Relaxed structures from a DFT study of Ta at the Σ3 (112)[1-10] symmetric tilt grain boundary in fcc Cu

They can include metastable forms and reference structures, such as a clean host or a free molecule. Learned potentials proposed many of the starting structures, and made any amorphous part.

A periodic cell (Cu231Ta), relaxed in r2SCAN with the first 20 atoms held:
232
Lattice="5.0567 6.1932 0 -5.0567 6.1932 0 0 0 42.5377" pbc="T T T"
Cu 0 0.061 0.922
Cu -1.264 4.151 0.874
Cu 1.264 4.15 0.874
Cu -2.528 6.254 0.922
Cu 0 6.254 0.922
Cu 2.528 6.254 0.922
Cu -1.264 10.344 0.874
Cu 1.264 10.344 0.874
Cu -2.529 3.63 40.982
Cu 0 3.63 40.982
Cu 2.529 3.63 40.982
Cu 0 9.823 40.982
Cu -3.793 5.758 41.424
Cu -1.264 5.758 41.424
Cu 1.264 5.758 41.424
Cu 3.793 5.758 41.424
Cu -1.264 1.926 42.401
Cu 1.264 1.926 42.401
Cu -1.264 8.119 42.401
Cu 1.264 8.119 42.401
Cu 0.002 2.329 2.021
Cu -2.527 8.523 2.022
Cu 0.001 8.523 2.022
Cu 2.53 8.523 2.021
Cu -3.791 6.583 2.955
Cu -1.263 6.582 2.955
Cu 1.266 6.583 2.955
Cu 3.794 6.582 2.955
Cu -2.526 4.498 3.229
Cu 0.003 4.498 3.229
Cu 2.531 4.498 3.229
Cu 0.002 10.691 3.229
Cu -1.262 2.539 4.202
Cu 1.267 2.539 4.203
Cu -1.262 8.732 4.204
Cu 1.266 8.733 4.203
Cu 0.001 0.492 5.025
Cu -2.528 6.686 5.024
Cu 0.002 6.685 5.024
Cu 2.53 6.685 5.025
Cu -1.264 4.621 5.542
Cu 1.265 4.621 5.544
Cu -1.264 10.814 5.545
Cu 1.264 10.815 5.544
Cu 0 2.588 6.385
Cu -2.528 8.782 6.388
Cu 0 8.782 6.388
Cu 2.529 8.781 6.386
Cu -3.794 6.712 7.148
Cu -1.265 6.712 7.145
Cu 1.263 6.712 7.148
Cu 3.791 6.711 7.147
Cu -2.531 4.652 7.785
Cu -0.002 4.652 7.785
Cu 2.526 4.652 7.789
Cu -0.002 10.845 7.789
Cu -1.267 2.598 8.569
Cu 1.26 2.6 8.568
Cu -1.267 8.792 8.57
Cu 1.263 8.793 8.569
Cu -0.004 0.533 9.307
Cu -2.532 6.726 9.305
Cu -0.004 6.726 9.305
Cu 2.525 6.726 9.307
Cu -3.797 4.667 9.997
Cu -1.269 4.666 9.991
Cu 1.258 4.667 9.997
Cu 3.787 4.666 9.998
Cu -0.006 2.607 10.754
Cu -2.535 8.8 10.752
Cu -0.004 8.8 10.752
Cu 2.523 8.8 10.754
Cu -3.799 6.739 11.481
Cu -1.27 6.736 11.481
Cu 1.258 6.739 11.481
Cu 3.786 6.738 11.485
Cu -2.532 4.676 12.185
Cu -0.011 4.675 12.185
Cu 2.519 4.676 12.188
Cu -0.005 10.869 12.188
Cu -1.272 2.615 12.946
Cu 1.254 2.617 12.945
Cu -1.272 8.808 12.936
Cu 1.259 8.81 12.945
Cu -0.007 0.555 13.665
Cu -2.537 6.748 13.66
Cu -0.009 6.748 13.66
Cu 2.518 6.748 13.665
Cu -3.791 4.686 14.365
Cu -1.273 4.686 14.377
Cu 1.243 4.686 14.365
Cu 3.783 4.683 14.364
Cu -0.016 2.623 15.149
Cu -2.54 8.815 15.134
Cu -0.008 8.815 15.133
Cu 2.525 8.816 15.149
Cu -3.799 6.763 15.844
Cu -1.275 6.757 15.84
Cu 1.249 6.763 15.844
Cu 3.782 6.757 15.849
Cu 2.498 4.691 16.514
Cu 0.008 10.884 16.515
Cu -2.538 4.691 16.559
Cu -0.014 4.692 16.56
Cu -1.277 8.813 17.334
Cu -1.276 2.649 17.388
Cu 1.245 2.63 17.353
Cu 1.26 8.823 17.352
Cu -0.008 0.596 18.013
Cu -2.544 6.759 18.017
Cu -0.01 6.76 18.017
Cu 2.511 6.79 18.012
Cu 3.779 4.713 18.607
Cu -3.829 4.689 18.725
Cu -1.278 4.712 18.739
Cu 1.274 4.69 18.725
Cu -2.567 8.821 19.601
Cu 0.011 8.821 19.6
Cu -0.016 2.679 19.676
Cu 2.518 8.872 19.676
Cu 3.781 6.756 20.138
Cu -3.816 6.715 20.152
Cu 1.262 6.716 20.152
Cu -1.277 6.759 20.179
Cu -1.276 4.37 21.123
Cu 1.195 4.362 21.131
Ta -1.276 10.519 21.091
Cu 1.309 10.553 21.131
Cu -1.277 2.155 22.114
Cu 1.294 2.158 22.104
Cu 1.209 8.351 22.108
Cu 0.007 0.074 22.236
Cu -2.549 6.206 22.207
Cu -0.005 6.207 22.207
Cu 2.497 6.267 22.236
Cu -1.278 8.257 22.337
Cu -2.531 3.944 23.315
Cu -0.023 3.943 23.315
Cu 2.491 3.956 23.355
Cu 0.01 10.149 23.357
Cu -1.278 5.904 24.246
Cu -3.795 5.896 24.261
Cu 1.24 5.895 24.261
Cu 3.78 5.9 24.258
Cu -0.009 1.793 24.521
Cu 2.511 7.986 24.518
Cu -2.555 7.98 24.587
Cu 0.001 7.979 24.588
Cu -1.277 3.755 25.506
Cu 1.235 3.762 25.533
Cu -1.277 9.946 25.525
Cu 1.268 9.954 25.533
Cu -2.535 5.811 26.332
Cu -0.017 5.811 26.332
Cu 2.516 5.807 26.33
Cu -0.012 12.001 26.33
Cu -1.275 1.679 26.847
Cu 1.248 1.678 26.865
Cu -1.275 7.872 26.876
Cu 1.259 7.871 26.865
Cu -2.53 3.715 27.706
Cu -0.019 3.714 27.706
Cu 2.514 3.713 27.703
Cu -0.008 9.906 27.703
Cu -3.801 5.785 28.457
Cu -1.274 5.784 28.46
Cu 1.253 5.785 28.457
Cu 3.783 5.782 28.456
Cu -0.01 1.651 29.1
Cu -2.537 7.844 29.108
Cu -0.008 7.844 29.108
Cu 2.522 7.844 29.1
Cu -1.272 3.704 29.893
Cu 1.254 3.705 29.881
Cu -1.272 9.897 29.883
Cu 1.258 9.899 29.881
Cu -2.535 5.771 30.621
Cu -0.008 5.771 30.621
Cu 2.521 5.771 30.617
Cu -0.007 11.965 30.617
Cu -1.271 1.638 31.311
Cu 1.257 1.639 31.311
Cu -1.27 7.832 31.316
Cu 1.259 7.832 31.311
Cu -2.536 3.698 32.071
Cu -0.004 3.697 32.071
Cu 2.521 3.698 32.066
Cu -0.005 9.891 32.067
Cu -3.798 5.761 32.795
Cu -1.27 5.76 32.798
Cu 1.259 5.761 32.795
Cu 3.787 5.76 32.794
Cu -0.005 1.63 33.503
Cu -2.534 7.823 33.502
Cu -0.003 7.823 33.502
Cu 2.525 7.823 33.503
Cu -1.268 3.689 34.258
Cu 1.261 3.69 34.26
Cu -1.268 9.883 34.257
Cu 1.259 9.883 34.26
Cu -2.532 5.751 34.975
Cu -0.003 5.751 34.975
Cu 2.525 5.751 34.974
Cu -0.003 11.944 34.974
Cu -1.267 1.622 35.686
Cu 1.262 1.622 35.685
Cu -1.267 7.815 35.683
Cu 1.262 7.816 35.685
Cu -2.53 3.682 36.461
Cu -0.002 3.682 36.46
Cu 2.527 3.683 36.46
Cu -0.003 9.876 36.461
Cu -3.794 5.739 37.15
Cu 1.263 5.74 37.149
Cu 3.791 5.739 37.149
Cu -1.266 5.739 37.15
Cu -0.001 1.616 37.857
Cu -2.528 7.809 37.856
Cu -0.001 7.809 37.856
Cu 2.528 7.809 37.857
Cu -1.264 3.673 38.684
Cu 1.264 3.674 38.683
Cu -1.264 9.867 38.685
Cu 1.264 9.867 38.683
Cu -2.528 5.724 39.309
Cu 0 5.724 39.309
Cu 2.529 5.724 39.308
Cu 0 11.918 39.308
Cu -1.263 1.608 40.015
Cu 1.266 1.608 40.014
Cu -1.263 7.801 40.014
Cu 1.265 7.802 40.014

A periodic cell (Cu231Ta), relaxed in r2SCAN with the first 20 atoms held:
232
Lattice="5.0567 6.1932 0 -5.0567 6.1932 0 0 0 42.5377" pbc="T T T"
Cu 0 0.061 0.922
Cu -1.264 4.151 0.874
Cu 1.264 4.15 0.874
Cu -2.528 6.254 0.922
Cu 0 6.254 0.922
Cu 2.528 6.254 0.922
Cu -1.264 10.344 0.874
Cu 1.264 10.344 0.874
Cu -2.529 3.63 40.982
Cu 0 3.63 40.982
Cu 2.529 3.63 40.982
Cu 0 9.823 40.982
Cu -3.793 5.758 41.424
Cu -1.264 5.758 41.424
Cu 1.264 5.758 41.424
Cu 3.793 5.758 41.424
Cu -1.264 1.926 42.401
Cu 1.264 1.926 42.401
Cu -1.264 8.119 42.401
Cu 1.264 8.119 42.401
Cu 0.001 2.33 2.021
Cu -2.527 8.523 2.022
Cu 0.001 8.524 2.023
Cu 2.53 8.523 2.021
Cu -3.791 6.585 2.956
Cu -1.263 6.585 2.956
Cu 1.266 6.585 2.956
Cu 3.794 6.585 2.957
Cu -2.525 4.501 3.228
Cu 0.003 4.501 3.227
Cu 2.532 4.5 3.228
Cu 0.002 10.694 3.228
Cu -1.262 2.544 4.203
Cu 1.266 2.543 4.204
Cu -1.262 8.737 4.206
Cu 1.267 8.737 4.204
Cu 0.002 0.498 5.027
Cu -2.527 6.691 5.026
Cu 0.001 6.692 5.026
Cu 2.529 6.691 5.027
Cu -1.264 4.627 5.544
Cu 1.265 4.627 5.542
Cu -1.264 10.821 5.546
Cu 1.264 10.82 5.543
Cu -0.001 2.596 6.388
Cu -2.529 8.789 6.389
Cu 0.001 8.789 6.389
Cu 2.529 8.789 6.388
Cu -3.793 6.721 7.149
Cu -1.265 6.72 7.149
Cu 1.263 6.72 7.15
Cu 3.791 6.721 7.15
Cu -2.533 4.661 7.786
Cu -0.001 4.661 7.786
Cu 2.525 4.661 7.789
Cu -0.003 10.855 7.789
Cu -1.267 2.61 8.573
Cu 1.26 2.609 8.572
Cu -1.267 8.802 8.569
Cu 1.262 8.802 8.572
Cu -0.004 0.544 9.31
Cu -2.532 6.737 9.31
Cu -0.005 6.737 9.31
Cu 2.524 6.737 9.309
Cu -3.799 4.678 9.999
Cu -1.269 4.677 9.989
Cu 1.259 4.678 9.999
Cu 3.787 4.676 9.998
Cu -0.006 2.619 10.759
Cu -2.534 8.813 10.755
Cu -0.006 8.813 10.755
Cu 2.523 8.813 10.759
Cu 3.786 6.749 11.486
Cu -3.8 6.752 11.487
Cu -1.271 6.753 11.486
Cu 1.258 6.752 11.487
Cu -2.531 4.69 12.182
Cu -0.013 4.69 12.182
Cu 2.52 4.691 12.191
Cu -0.007 10.884 12.191
Cu 1.254 2.631 12.948
Cu -1.273 8.825 12.943
Cu 1.258 8.824 12.947
Cu -1.273 2.624 12.952
Cu -0.01 0.572 13.675
Cu -2.538 6.765 13.666
Cu -0.009 6.765 13.666
Cu 2.52 6.766 13.675
Cu -3.794 4.705 14.36
Cu -1.274 4.691 14.365
Cu 1.244 4.705 14.361
Cu 3.782 4.702 14.371
Cu -2.541 8.833 15.138
Cu -0.01 8.833 15.138
Cu -0.007 2.643 15.16
Cu 2.513 8.836 15.16
Cu -1.276 6.761 15.835
Cu -3.797 6.783 15.854
Cu 1.245 6.784 15.854
Cu 3.781 6.789 15.859
Cu -2.53 4.708 16.544
Cu -0.023 4.709 16.545
Cu 2.507 4.718 16.534
Cu -0.003 10.912 16.534
Cu -1.277 8.801 17.343
Cu -1.277 2.654 17.382
Cu 1.28 2.662 17.377
Cu 1.224 8.854 17.376
Cu 0.009 0.63 18.024
Cu -2.53 6.781 18.033
Cu -0.023 6.782 18.034
Cu 2.495 6.822 18.024
Cu -3.741 4.685 18.712
Cu -1.276 4.687 18.733
Cu 1.19 4.686 18.715
Ta 3.781 4.697 18.827
Cu -0.003 2.673 19.698
Cu 2.51 8.866 19.698
Cu -2.546 8.791 19.763
Cu -0.004 8.793 19.762
Cu -3.833 6.68 20.164
Cu -1.275 6.688 20.174
Cu 1.282 6.681 20.164
Cu 3.781 6.823 20.22
Cu -1.276 4.328 21.134
Cu 1.286 4.331 21.128
Cu 1.219 10.522 21.127
Cu -1.276 10.501 21.288
Cu -1.279 2.133 22.214
Cu 1.251 2.107 22.165
Cu -2.552 6.184 22.194
Cu -0.002 6.184 22.194
Cu 2.518 6.206 22.224
Cu 5.042 6.207 22.224
Cu -1.278 8.269 22.221
Cu 1.25 8.299 22.166
Cu -2.55 3.948 23.31
Cu -0.006 3.948 23.31
Cu 2.496 3.926 23.361
Cu 0.004 10.119 23.361
Cu -1.278 5.891 24.234
Cu -3.805 5.887 24.251
Cu 1.248 5.886 24.251
Cu 3.778 5.881 24.258
Cu -0.015 1.779 24.532
Cu 2.514 7.971 24.533
Cu -2.545 7.964 24.56
Cu -0.014 7.964 24.56
Cu -1.279 3.747 25.495
Cu 1.239 3.741 25.52
Cu -1.279 9.935 25.521
Cu 1.26 9.934 25.52
Cu -2.54 5.798 26.32
Cu -0.017 5.799 26.32
Cu 2.512 5.795 26.327
Cu -0.012 11.988 26.327
Cu -1.277 1.669 26.85
Cu 1.249 1.666 26.86
Cu -1.277 7.861 26.869
Cu 1.253 7.859 26.86
Cu -2.536 3.705 27.696
Cu -0.018 3.705 27.695
Cu 2.513 3.705 27.698
Cu -0.011 9.898 27.697
Cu -3.803 5.775 28.453
Cu -1.276 5.777 28.451
Cu 1.25 5.775 28.454
Cu 3.78 5.777 28.452
Cu -0.011 1.643 29.098
Cu -2.541 7.837 29.102
Cu -0.008 7.837 29.102
Cu 2.519 7.836 29.099
Cu -1.275 3.698 29.882
Cu 1.252 3.697 29.878
Cu -1.275 9.891 29.878
Cu 1.255 9.89 29.878
Cu -2.537 5.764 30.615
Cu -0.01 5.764 30.615
Cu 2.519 5.764 30.615
Cu -0.009 11.958 30.615
Cu -1.272 1.632 31.307
Cu 1.256 1.631 31.309
Cu -1.272 7.825 31.306
Cu 1.257 7.824 31.309
Cu -2.537 3.691 32.065
Cu -0.007 3.691 32.065
Cu 2.52 3.691 32.063
Cu -0.008 9.885 32.063
Cu -3.799 5.754 32.792
Cu -1.271 5.754 32.792
Cu 1.257 5.754 32.792
Cu 3.786 5.755 32.792
Cu -0.006 1.624 33.5
Cu -2.534 7.817 33.499
Cu -0.006 7.818 33.499
Cu 2.523 7.818 33.5
Cu -1.27 3.685 34.255
Cu 1.259 3.684 34.256
Cu -1.27 9.879 34.254
Cu 1.258 9.878 34.256
Cu -2.533 5.747 34.972
Cu -0.005 5.747 34.972
Cu 2.524 5.747 34.971
Cu -0.004 11.94 34.971
Cu -1.268 1.618 35.683
Cu 1.261 1.618 35.682
Cu -1.268 7.812 35.682
Cu 1.26 7.812 35.682
Cu -2.532 3.679 36.458
Cu -0.003 3.679 36.458
Cu 2.526 3.679 36.458
Cu -0.004 9.873 36.458
Cu -3.795 5.736 37.148
Cu -1.267 5.737 37.148
Cu 1.262 5.737 37.148
Cu 3.79 5.736 37.147
Cu -0.001 1.613 37.855
Cu -2.53 7.806 37.855
Cu -0.001 7.807 37.855
Cu 2.527 7.806 37.855
Cu -1.265 3.671 38.682
Cu 1.263 3.671 38.682
Cu -1.265 9.865 38.683
Cu 1.263 9.865 38.682
Cu -2.529 5.723 39.308
Cu 0 5.723 39.308
Cu 2.528 5.723 39.308
Cu -0.001 11.916 39.308
Cu -1.264 1.607 40.014
Cu 1.265 1.607 40.014
Cu -1.264 7.801 40.014
Cu 1.265 7.801 40.014

A periodic cell (Cu231Ta), relaxed in r2SCAN with the first 20 atoms held:
232
Lattice="5.0567 6.1932 0 -5.0567 6.1932 0 0 0 42.5377" pbc="T T T"
Cu 0 0.061 0.922
Cu -1.264 4.151 0.874
Cu 1.264 4.15 0.874
Cu -2.528 6.254 0.922
Cu 0 6.254 0.922
Cu 2.528 6.254 0.922
Cu -1.264 10.344 0.874
Cu 1.264 10.344 0.874
Cu -2.529 3.63 40.982
Cu 0 3.63 40.982
Cu 2.529 3.63 40.982
Cu 0 9.823 40.982
Cu -3.793 5.758 41.424
Cu -1.264 5.758 41.424
Cu 1.264 5.758 41.424
Cu 3.793 5.758 41.424
Cu -1.264 1.926 42.401
Cu 1.264 1.926 42.401
Cu -1.264 8.119 42.401
Cu 1.264 8.119 42.401
Cu 0.001 2.334 2.021
Cu -2.527 8.527 2.02
Cu 0.001 8.527 2.02
Cu 2.53 8.527 2.019
Cu -3.79 6.595 2.958
Cu -1.263 6.595 2.958
Cu 1.266 6.596 2.959
Cu 3.793 6.595 2.958
Cu -2.526 4.511 3.221
Cu 0.003 4.512 3.218
Cu 2.531 4.511 3.218
Cu 0.002 10.705 3.217
Cu -1.263 2.562 4.199
Cu 1.266 2.562 4.2
Cu -1.262 8.756 4.2
Cu 1.266 8.755 4.199
Cu 0.002 0.525 5.025
Cu -2.527 6.718 5.029
Cu 0 6.718 5.025
Cu 2.529 6.718 5.027
Cu -3.794 4.654 5.533
Cu -1.263 4.654 5.533
Cu 1.265 4.654 5.535
Cu 3.792 4.655 5.534
Cu 0 2.628 6.383
Cu -2.528 8.822 6.384
Cu 0 8.822 6.383
Cu 2.528 8.821 6.383
Cu -3.795 6.756 7.148
Cu -1.265 6.756 7.148
Cu 1.26 6.755 7.144
Cu 3.794 6.755 7.144
Cu -2.532 4.697 7.776
Cu -0.003 4.697 7.781
Cu 2.525 4.699 7.783
Cu -0.004 10.89 7.781
Cu -1.267 2.649 8.566
Cu 1.261 2.65 8.567
Cu -1.268 8.843 8.567
Cu 1.261 8.842 8.566
Cu -0.005 0.586 9.306
Cu -2.533 6.778 9.304
Cu -0.005 6.779 9.306
Cu 2.524 6.778 9.292
Cu -3.799 4.722 9.989
Cu -1.27 4.722 9.989
Cu 1.259 4.722 9.994
Cu 3.786 4.721 9.994
Cu 2.523 8.861 10.748
Cu -0.004 2.667 10.752
Cu -2.534 8.858 10.753
Cu -0.007 8.861 10.752
Cu -3.8 6.801 11.479
Cu -1.27 6.801 11.479
Cu 1.266 6.8 11.468
Cu 3.777 6.8 11.468
Cu -2.537 4.742 12.179
Cu -0.005 4.741 12.185
Cu 2.52 4.734 12.191
Cu -0.011 10.934 12.185
Cu -1.274 2.685 12.935
Cu 1.257 8.879 12.935
Cu 1.257 2.686 12.953
Cu -1.274 8.879 12.953
Cu -0.027 0.628 13.636
Cu 0.008 6.821 13.636
Cu -2.538 6.819 13.651
Cu 2.519 6.806 13.655
Cu -3.805 4.757 14.363
Cu -1.273 4.756 14.362
Cu 1.25 4.76 14.387
Cu 3.785 4.76 14.387
Cu -0.025 2.71 15.144
Cu 0.004 8.903 15.143
Cu 2.518 8.869 15.119
Cu -2.539 8.903 15.16
Cu -3.83 6.846 15.794
Cu -1.25 6.846 15.794
Cu 1.262 6.834 15.848
Cu 3.772 6.834 15.849
Cu -2.541 4.717 16.532
Cu -0.031 4.792 16.563
Cu 2.516 4.77 16.573
Cu 0.006 10.986 16.563
Cu -1.293 2.684 17.375
Cu 1.206 2.743 17.36
Cu -1.231 8.937 17.361
Cu 1.269 8.877 17.373
Cu -0.061 0.64 18.049
Ta -2.54 6.832 18.036
Cu 0.037 6.833 18.047
Cu 2.517 6.823 18.045
Cu -1.247 4.689 18.761
Cu 1.264 4.732 18.758
Cu 3.767 4.733 18.76
Cu 1.222 10.882 18.761
Cu 0.001 2.674 19.724
Cu -2.539 8.899 19.745
Cu -0.024 8.866 19.724
Cu 2.517 8.884 19.712
Cu -3.837 6.728 20.233
Cu -1.242 6.727 20.233
Cu 1.268 6.746 20.194
Cu 3.767 6.747 20.195
Cu -1.272 4.386 21.155
Cu 1.25 4.402 21.161
Cu -1.272 10.596 21.162
Cu 1.249 10.58 21.155
Cu -1.275 2.161 22.127
Cu 1.254 2.162 22.146
Cu -1.278 8.355 22.147
Cu 1.25 8.355 22.125
Cu -0.028 0.06 22.277
Cu -2.54 6.243 22.251
Cu 2.516 6.249 22.254
Cu 0.005 6.252 22.276
Cu -2.542 3.958 23.315
Cu -0.015 3.96 23.316
Cu 2.516 3.96 23.32
Cu -0.011 10.154 23.317
Cu -3.805 5.879 24.281
Cu -1.278 5.879 24.281
Cu 1.26 5.879 24.297
Cu 3.77 5.879 24.297
Cu -0.015 1.778 24.502
Cu -2.543 7.969 24.504
Cu -0.013 7.971 24.502
Cu 2.514 7.975 24.494
Cu -1.279 3.719 25.503
Cu 1.249 3.719 25.504
Cu -1.277 9.912 25.505
Cu 1.251 9.913 25.503
Cu -2.542 5.757 26.343
Cu -0.015 5.758 26.344
Cu -0.011 11.952 26.344
Cu 2.515 5.756 26.361
Cu -1.277 1.633 26.832
Cu 1.252 1.633 26.835
Cu -1.277 7.826 26.835
Cu 1.252 7.826 26.831
Cu -2.541 3.661 27.69
Cu -0.014 3.662 27.693
Cu 2.516 3.66 27.69
Cu -0.011 9.855 27.692
Cu -3.803 5.736 28.46
Cu -1.277 5.736 28.46
Cu 1.249 5.735 28.464
Cu 3.785 5.735 28.463
Cu -0.01 1.605 29.088
Cu -2.538 7.799 29.09
Cu -0.009 7.798 29.088
Cu 2.519 7.798 29.089
Cu -1.275 3.659 29.877
Cu 1.255 3.659 29.876
Cu -1.274 9.852 29.876
Cu 1.256 9.853 29.877
Cu -2.537 5.731 30.617
Cu -0.01 5.73 30.619
Cu 2.52 5.73 30.615
Cu -0.007 11.923 30.618
Cu -1.272 1.6 31.303
Cu 1.256 1.6 31.303
Cu -1.271 7.793 31.303
Cu 1.257 7.793 31.303
Cu -2.536 3.661 32.064
Cu -0.007 3.661 32.061
Cu 2.521 3.661 32.062
Cu -0.007 9.855 32.061
Cu -3.798 5.727 32.793
Cu -1.271 5.727 32.793
Cu 1.258 5.727 32.791
Cu 3.786 5.727 32.791
Cu -0.005 1.599 33.497
Cu -2.534 7.792 33.496
Cu -0.005 7.793 33.497
Cu 2.523 7.793 33.497
Cu -1.269 3.662 34.254
Cu 1.259 3.662 34.254
Cu -1.269 9.855 34.254
Cu 1.259 9.855 34.254
Cu -2.532 5.726 34.973
Cu -0.004 5.727 34.971
Cu 2.524 5.726 34.97
Cu -0.004 11.92 34.971
Cu -1.267 1.6 35.682
Cu 1.261 1.6 35.681
Cu -1.268 7.794 35.681
Cu 1.261 7.793 35.682
Cu -2.531 3.663 36.456
Cu -0.003 3.664 36.457
Cu 2.526 3.664 36.457
Cu -0.003 9.857 36.457
Cu -3.795 5.723 37.148
Cu -1.266 5.723 37.148
Cu 1.262 5.723 37.147
Cu 3.79 5.723 37.147
Cu -0.001 1.602 37.855
Cu -2.529 7.796 37.855
Cu -0.001 7.795 37.855
Cu 2.527 7.795 37.855
Cu -1.265 3.663 38.681
Cu 1.263 3.663 38.681
Cu -1.265 9.857 38.681
Cu 1.264 9.857 38.681
Cu -2.528 5.717 39.308
Cu 0 5.716 39.308
Cu 2.528 5.716 39.308
Cu 0 11.909 39.308
Cu -1.263 1.604 40.014
Cu 1.266 1.604 40.014
Cu -1.263 7.797 40.014
Cu 1.265 7.797 40.014
